Relaxed structures: R-3m KSmS2(0001) on F-43m GaAs(111)B

4 cells of KSmS2(0001) on 4 of GaAs(111)B, with [11-20] along [10-1]; the film is strained by −2.9% and −2.9% in the plane and +1.8% along its normal. The learned potential PET-MAD placed the film on the substrate, for up to three pairs of terminations. DFT then relaxed up to 6 Å on each side of the interface, with the rest of the substrate held and the rest of the film rigid, and the same atoms of each slab alone.

The interface (28 As, 28 Ga, 12 K, 24 S and 12 Sm atoms), relaxed in r2SCAN+rVV10:
104
Lattice="7.9899 0 0 -3.9949 6.9194 0 0 0 57.6" pbc="T T F"
Ga 3.992 2.481 6.933
Ga -2.154 5.673 6.933
Ga 2.153 5.671 6.929
As -0.003 0.291 7.017
As -1.746 3.308 7.015
As 1.741 3.31 7.014
As 0 6.915 7.077
Ga 0.002 0.004 9.498
Ga -1.991 3.454 9.498
Ga 1.993 3.455 9.495
Ga 0.003 6.918 9.573
As 1.993 1.155 10.362
As 6.001 1.155 10.363
As 0.002 4.604 10.362
As 3.996 4.611 10.352
Ga 1.998 1.153 12.799
Ga 5.992 1.153 12.799
Ga 0 4.613 12.799
Ga 3.995 4.613 12.799
As 0 2.307 13.615
As 3.995 2.307 13.615
As -1.998 5.766 13.615
As 1.998 5.766 13.615
Ga 0 2.307 16.061
Ga 3.995 2.307 16.061
Ga -1.998 5.766 16.061
Ga 1.998 5.766 16.061
As 0 0 16.877
As 3.995 0 16.877
As -1.997 3.46 16.877
As 1.997 3.46 16.877
Ga 0 0 19.323
Ga 3.995 0 19.323
Ga -1.997 3.46 19.323
Ga 1.997 3.46 19.323
As 1.998 1.153 20.138
As 5.992 1.153 20.138
As 0 4.613 20.138
As 3.995 4.613 20.138
Ga 1.998 1.153 22.585
Ga 5.992 1.153 22.585
Ga 0 4.613 22.585
Ga 3.995 4.613 22.585
As 3.987 2.303 23.334
As -1.998 5.775 23.337
As -0.001 2.309 23.376
As 1.999 5.765 23.531
Ga 4.011 2.341 25.748
Ga -0.122 2.385 25.812
Ga -2.022 5.738 25.753
Ga 2.08 5.735 26.09
As 3.928 0.04 26.674
As 5.88 3.523 26.707
As 0.158 0.127 26.782
As 1.979 3.275 26.783
Ga 2.419 0.956 28.469
K 3.199 5.109 29.144
K -0.683 2.783 29.249
S 2.907 0.703 30.785
S 7.027 0.553 31.205
S 1.098 4.132 31.212
S 5.053 4.082 31.192
Sm 5.033 1.779 32.604
Sm -0.956 5.247 32.61
Sm 1.009 1.799 32.666
Sm 3.054 5.234 32.81
S -0.994 2.956 34.188
S 0.996 6.423 34.246
S 3.04 2.869 34.256
S -2.897 6.428 34.26
K 3.033 0.633 36.386
K 7.028 0.633 36.386
K 1.035 4.093 36.386
K 5.03 4.093 36.386
S 1.036 1.785 38.539
S 5.031 1.785 38.539
S -0.962 5.245 38.539
S 3.033 5.245 38.539
Sm -0.963 2.94 40.097
Sm 3.032 2.94 40.097
Sm -2.96 6.4 40.097
Sm 1.035 6.4 40.097
S 3.032 0.633 41.657
S 7.027 0.633 41.657
S 1.035 4.093 41.657
S 5.03 4.093 41.657
K 1.035 1.786 43.806
K 5.03 1.786 43.806
K -0.962 5.246 43.806
K 3.033 5.246 43.806
S -0.978 2.947 45.948
S 3.046 2.93 45.945
S -2.946 6.39 45.945
S 1.02 6.407 45.948
Sm 7.045 0.621 47.427
Sm 1.053 4.081 47.427
Sm 3.018 0.642 47.47
Sm 5.015 4.101 47.47
S 1.03 1.791 48.925
S 3.028 5.25 48.925
S 5.035 1.783 48.961
S -0.958 5.243 48.961
K -0.938 2.928 50.81
K 1.059 6.387 50.81

The strained slab of R-3m KSmS2(0001) alone (12 K, 24 S and 12 Sm atoms), relaxed in r2SCAN+rVV10:
48
Lattice="7.9899 0 0 -3.9949 6.9194 0 0 0 34.56" pbc="T T F"
K -1.005 2.979 6.471
K 0.992 6.439 6.471
S 3.011 0.66 8.312
S 7.002 0.662 8.281
S 1.01 4.122 8.281
S 5.009 4.12 8.312
Sm 1.03 1.804 9.845
Sm 3.028 5.263 9.845
Sm 4.993 1.823 9.881
Sm -1 5.282 9.882
S -0.969 2.958 11.428
S 2.997 2.975 11.425
S -2.995 6.435 11.425
S 1.029 6.418 11.428
K 3.01 0.661 13.57
K 7.005 0.661 13.57
K 1.013 4.121 13.57
K 5.008 4.121 13.57
S 1.014 1.813 15.722
S 5.008 1.813 15.722
S -0.984 5.273 15.722
S 3.011 5.273 15.722
Sm -0.985 2.968 17.281
Sm 3.01 2.968 17.281
Sm -2.982 6.428 17.281
Sm 1.013 6.428 17.281
S 3.01 0.662 18.841
S 7.005 0.662 18.841
S 1.012 4.121 18.841
S 5.007 4.121 18.841
K 1.013 1.814 20.99
K 5.008 1.814 20.99
K -0.985 5.274 20.99
K 3.01 5.274 20.99
S -1 2.975 23.132
S 3.024 2.958 23.129
S -2.969 6.418 23.129
S 0.998 6.435 23.132
Sm 7.023 0.649 24.611
Sm 1.03 4.109 24.611
Sm 2.995 0.67 24.654
Sm 4.993 4.129 24.654
S 1.008 1.819 26.11
S 5.012 1.811 26.145
S -0.98 5.271 26.145
S 3.005 5.278 26.11
K -0.961 2.956 27.994
K 1.037 6.415 27.994

The interface (28 As, 28 Ga, 12 K, 24 S and 12 Sm atoms), relaxed in r2SCAN+rVV10:
104
Lattice="7.9899 0 0 -3.9949 6.9194 0 0 0 60.48" pbc="T T F"
As -2.003 5.761 6.959
Ga -2.003 3.704 8.517
Ga -3.782 6.794 8.525
Ga -0.223 6.79 8.528
As 5.984 1.148 9.046
Ga 1.994 3.463 9.401
As 1.994 1.129 9.665
As -0.03 4.619 9.666
As 4.017 4.624 9.669
Ga 5.992 1.155 11.763
Ga 1.997 1.166 12.087
Ga 0.011 4.606 12.087
Ga 3.985 4.607 12.09
As 0 2.307 12.821
As 3.995 2.307 12.821
As -1.998 5.766 12.821
As 1.998 5.766 12.821
Ga 0 2.307 15.268
Ga 3.995 2.307 15.268
Ga -1.998 5.766 15.268
Ga 1.998 5.766 15.268
As 0 0 16.083
As 3.995 0 16.083
As -1.997 3.46 16.083
As 1.997 3.46 16.083
Ga 0 0 18.529
Ga 3.995 0 18.529
Ga -1.997 3.46 18.529
Ga 1.997 3.46 18.529
As 1.998 1.153 19.345
As 5.992 1.153 19.345
As 0 4.613 19.345
As 3.995 4.613 19.345
Ga 1.998 1.153 21.791
Ga 5.992 1.153 21.791
Ga 0 4.613 21.791
Ga 3.995 4.613 21.791
As 0 2.307 22.607
As 3.995 2.307 22.607
As -1.998 5.766 22.607
As 1.998 5.766 22.607
Ga -0.007 2.287 25.054
Ga 3.991 2.308 25.062
Ga -2.021 5.779 25.057
Ga 2.01 5.78 25.054
As 7.983 0.003 25.862
As -1.983 3.472 25.873
As 1.972 3.474 25.874
As -0.004 6.899 25.872
Ga 7.964 0.013 28.295
Ga 4.002 0.482 28.258
Ga 2.398 3.226 28.262
Ga 5.577 3.21 28.258
As 1.928 1.131 29.335
As 3.978 4.682 29.335
As 6.045 1.121 29.39
K 3.943 2.328 31.97
K -2.024 5.774 31.977
S 3.954 0.013 33.979
S 1.978 3.462 34.001
S 5.953 3.476 33.979
S 3.983 6.917 33.993
Sm 1.96 1.166 35.539
Sm 5.979 1.152 35.486
Sm -0.016 4.613 35.497
Sm 3.957 4.625 35.539
S -0.043 2.319 37.107
S 3.982 2.305 37.117
S -2.015 5.767 37.121
S 1.957 5.783 37.107
K 3.97 0.005 39.254
K 7.965 0.005 39.254
K 1.972 3.465 39.254
K 5.967 3.465 39.254
S 1.973 1.157 41.407
S 5.968 1.157 41.407
S -0.025 4.617 41.407
S 3.97 4.617 41.407
Sm -0.026 2.312 42.965
Sm 3.969 2.312 42.965
Sm -2.023 5.772 42.965
Sm 1.972 5.772 42.965
S 3.969 0.006 44.525
S 7.964 0.006 44.525
S 1.972 3.466 44.525
S 5.967 3.466 44.525
K 1.972 1.159 46.674
K 5.967 1.159 46.674
K -0.025 4.618 46.674
K 3.97 4.618 46.674
S -0.012 2.303 48.813
S 3.954 2.319 48.816
S -2.038 5.779 48.816
S 1.985 5.762 48.813
Sm 7.949 0.014 50.338
Sm 1.957 3.474 50.338
Sm 5.985 3.453 50.295
Sm -0.008 6.913 50.295
S 1.976 1.155 51.829
S 5.962 1.163 51.793
S -0.03 4.623 51.793
S 3.974 4.615 51.829
K 3.994 2.3 53.678
K -1.999 5.76 53.678
